Relaxed structures: F-43m BeTe(111)B on R-3m RbYS2(0001)

4 cells of BeTe(111)B on 4 of RbYS2(0001), with [1-10] along [1-210]; the film is strained by +1.4% and +1.4% in the plane and −0.5% along its normal. The learned potential PET-MAD placed the film on the substrate, for up to three pairs of terminations. DFT then relaxed up to 6 Å on each side of the interface, with the rest of the substrate held and the rest of the film rigid, and the same atoms of each slab alone.

The interface (28 Be, 12 Rb, 24 S, 28 Te and 12 Y atoms), relaxed in r2SCAN+rVV10:
104
Lattice="-8.095 0 0 4.0475 -7.0104 0 0 0 57.6" pbc="T T F"
Rb -2.05 -3.521 6.53
Rb -4.074 -0.015 6.53
S -4.044 -4.669 8.603
S -0.012 -4.678 8.578
S -6.068 -1.164 8.603
S -2.036 -1.173 8.578
Y 2.036 -5.836 10.036
Y 0.012 -2.33 10.036
Y -2.047 -5.854 10.079
Y -4.071 -2.348 10.079
S 0.011 -7.001 11.542
S -2.012 -3.495 11.542
S 2.007 -3.512 11.542
S -0.017 -0.007 11.542
Rb -4.048 -4.674 13.851
Rb 0 -4.674 13.851
Rb -6.071 -1.168 13.851
Rb -2.024 -1.168 13.851
S -2.024 -5.842 16.183
S 2.024 -5.842 16.183
S -4.048 -2.337 16.183
S 0 -2.337 16.183
Y -2.024 -3.505 17.659
Y 2.024 -3.505 17.659
Y -4.047 0 17.659
Y 0 0 17.659
S -4.048 -4.674 19.136
S 0 -4.674 19.136
S -6.071 -1.168 19.136
S -2.024 -1.168 19.136
Rb -2.024 -5.842 21.468
Rb 2.024 -5.842 21.468
Rb -4.048 -2.337 21.468
Rb 0 -2.337 21.468
S 0.052 -6.984 23.814
S 3.994 -6.984 23.813
S 2.023 -3.571 23.815
S -2.025 -3.509 23.799
Y -6.073 -1.173 25.201
Y -4.003 -4.652 25.304
Y -0.048 -4.652 25.306
Y -2.025 -1.224 25.305
S -2.026 -5.861 26.671
S -4.062 -2.334 26.668
S 0.01 -2.334 26.671
S 2.021 -5.846 27.066
Rb -2.033 -3.508 28.927
Rb -6.07 -1.179 28.921
Be 2.019 -5.85 28.99
Te 2.015 -5.854 31.333
Te -2.032 -5.874 31.529
Te -4.073 -2.34 31.539
Te 0.011 -2.34 31.529
Be -3.979 -4.642 32.313
Be -0.087 -4.641 32.308
Be -2.032 -1.27 32.311
Be -6.083 -1.178 32.418
Te -4.079 -4.695 34.759
Te 0.004 -4.694 34.755
Te -6.085 -1.178 34.821
Te -2.037 -1.159 34.757
Be -2.04 -3.514 35.566
Be 2.007 -3.514 35.566
Be -4.064 -0.009 35.566
Be -0.016 -0.009 35.566
Te -2.039 -3.515 38.012
Te 2.008 -3.515 38.012
Te -4.063 -0.01 38.012
Te -0.016 -0.01 38.012
Be -2.04 -5.851 38.809
Be 2.007 -5.851 38.809
Be -4.064 -2.346 38.809
Be -0.016 -2.346 38.809
Te -2.039 -5.852 41.255
Te 2.008 -5.852 41.255
Te -4.063 -2.347 41.255
Te -0.016 -2.347 41.255
Be -4.064 -4.683 42.052
Be -0.016 -4.683 42.052
Be -6.087 -1.177 42.052
Be -2.04 -1.177 42.052
Te -4.063 -4.684 44.498
Te -0.016 -4.684 44.498
Te -6.087 -1.178 44.498
Te -2.039 -1.178 44.498
Be -2.04 -3.514 45.295
Be 2.007 -3.514 45.295
Be -4.064 -0.009 45.295
Be -0.016 -0.009 45.295
Te -2.038 -3.504 47.728
Te 2.009 -3.512 47.73
Te -4.056 -0.01 47.728
Te -0.021 -0.008 47.728
Be -2.039 -5.846 48.473
Be 2.006 -5.843 48.568
Be -4.067 -2.343 48.566
Be -0.012 -2.342 48.565
Te 2.004 -5.957 51.029
Te -2.043 -5.848 50.974
Te -3.966 -2.284 51.027
Te -0.119 -2.283 51.027
Be -4.186 -4.609 51.079
Be 0.098 -4.608 51.078
Be -6.091 -1.312 51.078

The strained slab of F-43m BeTe(111)B alone (28 Be and 28 Te atoms), relaxed in r2SCAN+rVV10:
56
Lattice="-8.095 0 0 4.0475 -7.0104 0 0 0 33.6" pbc="T T F"
Te 2.032 -5.859 6.939
Te -2.051 -5.849 6.939
Te -4.049 -2.372 6.938
Te 0 -2.36 6.934
Be -4.053 -0.021 7.311
Be -0.009 -4.58 7.901
Be -6.176 -1.243 7.901
Be -1.924 -1.25 7.902
Be -4.056 -4.693 8.02
Te -4.059 -4.689 10.394
Te -0.011 -4.687 10.352
Te -6.084 -1.186 10.351
Te -2.03 -1.187 10.352
Be -2.037 -3.519 11.157
Be 2.011 -3.519 11.157
Be -4.06 -0.014 11.157
Be -0.013 -0.014 11.157
Te -2.036 -3.52 13.603
Te 2.011 -3.52 13.603
Te -4.06 -0.015 13.603
Te -0.012 -0.015 13.603
Be -2.037 -5.856 14.4
Be 2.011 -5.856 14.4
Be -4.06 -2.351 14.4
Be -0.013 -2.351 14.4
Te -2.036 -5.857 16.846
Te 2.011 -5.857 16.846
Te -4.06 -2.352 16.846
Te -0.012 -2.352 16.846
Be -4.06 -4.688 17.643
Be -0.013 -4.688 17.643
Be -6.084 -1.183 17.643
Be -2.037 -1.183 17.643
Te -4.06 -4.689 20.089
Te -0.012 -4.689 20.089
Te -6.083 -1.183 20.089
Te -2.036 -1.183 20.089
Be -2.037 -3.519 20.887
Be 2.011 -3.519 20.887
Be -4.06 -0.014 20.887
Be -0.013 -0.014 20.887
Te -2.035 -3.509 23.32
Te 2.013 -3.517 23.321
Te -4.053 -0.015 23.32
Te -0.018 -0.013 23.32
Be -2.036 -5.851 24.064
Be 2.01 -5.848 24.16
Be -4.064 -2.348 24.157
Be -0.009 -2.347 24.157
Te 2.007 -5.962 26.621
Te -2.04 -5.853 26.565
Te -3.962 -2.289 26.618
Te -0.115 -2.288 26.618
Be -4.183 -4.614 26.67
Be 0.101 -4.613 26.67
Be -6.088 -1.317 26.669

The interface (28 Be, 12 Rb, 24 S, 28 Te and 12 Y atoms), relaxed in r2SCAN+rVV10:
104
Lattice="-8.095 0 0 4.0475 -7.0104 0 0 0 61.44" pbc="T T F"
Rb -2.05 -3.521 6.588
Rb -4.074 -0.015 6.588
S -0.012 -4.678 8.636
S -2.036 -1.173 8.636
S -4.044 -4.669 8.661
S -6.068 -1.164 8.661
Y -2.047 -5.854 10.137
Y 2.036 -5.836 10.094
Y -4.071 -2.348 10.137
Y 0.012 -2.33 10.094
S 0.011 -7.001 11.601
S -2.012 -3.495 11.601
S 2.007 -3.512 11.6
S -0.017 -0.007 11.6
Rb -4.048 -4.674 13.909
Rb 0 -4.674 13.909
Rb -6.071 -1.168 13.909
Rb -2.024 -1.168 13.909
S -2.024 -5.842 16.241
S 2.024 -5.842 16.241
S -4.048 -2.337 16.241
S 0 -2.337 16.241
Y -2.024 -3.505 17.718
Y 2.024 -3.505 17.718
Y -4.047 0 17.718
Y 0 0 17.718
S -4.048 -4.674 19.194
S 0 -4.674 19.194
S -6.071 -1.168 19.194
S -2.024 -1.168 19.194
Rb -2.024 -5.842 21.526
Rb 2.024 -5.842 21.526
Rb -4.048 -2.337 21.526
Rb 0 -2.337 21.526
S -4.037 -7.006 23.837
S -6.062 -3.498 23.837
S -2.038 -3.515 23.834
S -4.061 -0.009 23.835
Y 0.009 -4.667 25.312
Y -2.014 -1.161 25.312
Y -4.071 -4.685 25.354
Y -6.092 -1.178 25.353
S 2.004 -5.851 26.765
S -2.024 -5.832 26.785
S -4.043 -2.334 26.785
S -0.014 -2.343 26.765
Rb -2.003 -3.485 28.909
Rb -4.065 -0.003 28.912
Te 2.007 -5.825 31.945
Te -2.116 -5.829 31.962
Te -4.102 -2.386 31.97
Be -4.111 -4.685 32.924
Be -0.045 -5.308 33.027
Be -5.588 -0.863 33.021
Be -2.624 -0.845 33.023
Te -4.099 -4.678 35.349
Te -0.049 -4.668 35.342
Te -6.127 -1.176 35.34
Te -2.065 -1.175 35.338
Be 3.994 -6.994 36.128
Be -2.093 -3.516 36.127
Be 1.987 -3.517 36.129
Be -4.097 -0.002 36.146
Te -2.078 -3.505 38.582
Te 1.97 -3.505 38.582
Te -4.102 0 38.582
Te -0.054 0 38.582
Be -2.079 -5.841 39.379
Be 1.969 -5.841 39.379
Be -4.102 -2.336 39.379
Be -0.055 -2.336 39.379
Te -2.078 -5.842 41.825
Te 1.969 -5.842 41.825
Te -4.102 -2.337 41.825
Te -0.054 -2.337 41.825
Be -4.102 -4.673 42.623
Be -0.055 -4.673 42.623
Be -6.126 -1.167 42.623
Be -2.079 -1.167 42.623
Te -4.102 -4.673 45.068
Te -0.054 -4.673 45.068
Te -6.126 -1.168 45.068
Te -2.078 -1.168 45.068
Be -0.055 -7.009 45.866
Be 3.993 -7.009 45.866
Be -2.079 -3.504 45.866
Be 1.969 -3.504 45.866
Te -2.078 -3.505 48.312
Te 1.97 -3.505 48.312
Te -4.102 0 48.312
Te -0.054 0 48.312
Be -2.078 -5.838 49.081
Be 1.971 -5.842 49.055
Be -4.105 -2.334 49.062
Be -0.057 -2.336 49.079
Te 1.934 -5.822 51.535
Te -2.03 -5.801 51.594
Te -0.064 -2.391 51.59
Te -4.125 -2.329 51.655
Be -4.108 -4.735 51.814
Be -6.207 -1.119 51.828
Be -2.033 -1.136 51.808
Be -0.006 -4.688 52.685
Te 0.191 -4.774 54.894

The strained slab of F-43m BeTe(111)B alone (28 Be and 28 Te atoms), relaxed in r2SCAN+rVV10:
56
Lattice="-8.095 0 0 4.0475 -7.0104 0 0 0 36" pbc="T T F"
Te -2.1 -5.83 6.536
Te 2.007 -5.832 6.54
Te -4.093 -2.376 6.539
Be -4.096 -4.678 7.512
Be -0.047 -5.247 7.572
Be -5.626 -0.89 7.572
Be -2.568 -0.887 7.569
Te -4.097 -4.677 9.935
Te -0.05 -4.657 9.912
Te -6.138 -1.182 9.912
Te -2.057 -1.182 9.91
Be 3.994 -6.988 10.708
Be -2.098 -3.519 10.708
Be 1.993 -3.52 10.708
Be -4.099 -0.002 10.716
Te -2.076 -3.508 13.157
Te 1.971 -3.508 13.157
Te -4.1 -0.003 13.157
Te -0.052 -0.003 13.157
Be -2.077 -5.844 13.954
Be 1.971 -5.844 13.954
Be -4.1 -2.338 13.954
Be -0.053 -2.338 13.954
Te -2.076 -5.845 16.4
Te 1.971 -5.845 16.4
Te -4.1 -2.339 16.4
Te -0.052 -2.339 16.4
Be -4.1 -4.675 17.197
Be -0.053 -4.675 17.197
Be -6.124 -1.17 17.197
Be -2.077 -1.17 17.197
Te -4.1 -4.676 19.643
Te -0.052 -4.676 19.643
Te -6.124 -1.171 19.643
Te -2.076 -1.171 19.643
Be -2.077 -3.507 20.44
Be 1.971 -3.507 20.44
Be -4.1 -0.002 20.44
Be -0.053 -0.002 20.44
Te -2.076 -3.508 22.886
Te 1.971 -3.508 22.886
Te -4.1 -0.003 22.886
Te -0.052 -0.003 22.886
Be 1.973 -5.845 23.63
Be -4.103 -2.337 23.636
Be -2.077 -5.841 23.655
Be -0.055 -2.339 23.653
Te 1.935 -5.825 26.11
Te -2.028 -5.804 26.169
Te -0.063 -2.394 26.164
Te -4.124 -2.331 26.23
Be -4.106 -4.738 26.389
Be -6.205 -1.122 26.402
Be -2.031 -1.138 26.382
Be -0.004 -4.691 27.259
Te 0.193 -4.777 29.469
